Relaxed surfaces of Hf2TiN (Immm)

Miller indices refer to the conventional cell with roughly a = 3.3 Å, b = 4.1 Å, c = 9.7 Å. A slab's termination, or an adsorbate's site, needn't be the most stable one. Unless it was free, the lattice is the bulk crystal's, which may come from another functional.

A (103) slab (14 Hf, 7 N and 7 Ti atoms), relaxed in r2SCAN:
28
Lattice="4.0858 0 0 -2.0429 6.9029 0 0 0 28.9568" pbc="T T F"
N 0 2.183 7.439
Hf 0 4.353 7.639
Hf 0 0.001 7.742
Ti 2.043 2.213 7.739
Hf 0 2.187 9.826
Ti 0 6.855 9.833
Hf 2.043 4.596 9.892
N 2.043 6.843 9.92
Hf 2.043 6.737 12.087
Ti 0 4.511 12.171
N 2.043 4.525 12.162
Hf 2.043 2.298 12.255
Hf 2.043 4.423 14.399
Ti 0 2.2 14.478
N 2.043 2.2 14.478
Hf 0 6.88 14.557
Hf 2.043 2.102 16.702
N 0 6.778 16.795
Ti 2.043 6.792 16.786
Hf 0 4.566 16.87
N 0 4.461 19.037
Hf 0 2.213 19.131
Ti 2.043 4.448 19.124
Hf 0 6.707 19.065
Ti 2.043 2.187 21.217
Hf 0 4.4 21.215
Hf 0 0.047 21.318
N 0 2.217 21.518

A (001) slab (12 Hf, 6 N and 6 Ti atoms), relaxed in r2SCAN:
24
Lattice="3.2683 0 0 0 8.1715 0 0 0 27.7458" pbc="T T F"
Hf 3.262 0.138 7.572
Hf 3.262 3.944 7.572
N 1.628 0.002 8.945
N 1.628 4.08 8.945
Ti 1.628 6.127 8.957
Ti 1.628 2.041 9.161
Hf 3.262 4.14 10.529
Hf 3.262 8.113 10.529
Hf 1.628 2.041 12.325
Hf 1.628 6.127 12.359
N 3.262 2.041 13.837
Ti 3.262 4.084 13.863
N 3.262 6.127 13.888
Ti 3.262 8.17 13.863
Hf 1.628 2.041 15.366
Hf 1.628 6.127 15.401
Hf 3.262 0.054 17.196
Hf 3.262 4.028 17.196
Ti 1.628 6.127 18.564
Ti 1.628 2.041 18.769
N 1.628 4.088 18.78
N 1.628 8.165 18.78
Hf 3.262 4.224 20.154
Hf 3.262 8.029 20.154

A (105) slab (14 Hf, 7 N and 7 Ti atoms), relaxed in r2SCAN:
28
Lattice="4.0858 0 0 -2.0429 9.5067 0 0 0 25.9547" pbc="T T F"
Hf 0 1.822 7.594
N 0 3.883 7.86
Ti 2.043 3.846 8.204
Hf 0 5.927 8.553
Hf 2.043 8.306 9.236
N 0 0.998 9.545
Ti 2.043 1.103 9.654
Hf 0 3.245 10.17
Hf 2.043 5.602 10.801
Ti 0 7.783 11.304
N 2.043 7.776 11.345
Hf 0 0.465 11.741
Hf 2.043 2.777 12.501
Ti 0 4.968 12.977
N 2.043 4.968 12.977
Hf 2.043 7.16 13.454
Hf 0 9.472 14.213
N 2.043 2.161 14.609
Ti 0 2.153 14.651
Hf 2.043 4.335 15.153
Hf 0 6.691 15.784
Ti 2.043 8.834 16.301
N 0 8.938 16.41
Hf 2.043 1.631 16.718
Hf 0 4.01 17.402
Ti 2.043 6.09 17.751
N 0 6.054 18.095
Hf 0 8.114 18.361

A (010) slab (14 Hf, 7 N and 7 Ti atoms), relaxed in r2SCAN:
28
Lattice="3.2683 0 0 0 9.7193 0 0 0 27.2573" pbc="T T F"
N 1.634 4.86 7.308
Ti 0 0 7.615
Hf 0 3.385 7.592
Hf 0 6.334 7.592
Hf 1.634 1.532 9.524
Ti 1.634 4.86 9.518
Hf 1.634 8.187 9.524
N 0 0 9.585
Ti 0 0 11.593
Hf 0 3.35 11.59
N 1.634 4.86 11.573
Hf 0 6.369 11.59
N 0 0 13.629
Hf 1.634 1.516 13.629
Ti 1.634 4.86 13.629
Hf 1.634 8.203 13.629
Ti 0 0 15.664
Hf 0 3.35 15.667
N 1.634 4.86 15.684
Hf 0 6.369 15.667
N 0 0 17.672
Hf 1.634 1.532 17.733
Ti 1.634 4.86 17.74
Hf 1.634 8.187 17.733
Ti 0 0 19.643
Hf 0 3.385 19.665
Hf 0 6.334 19.665
N 1.634 4.86 19.949
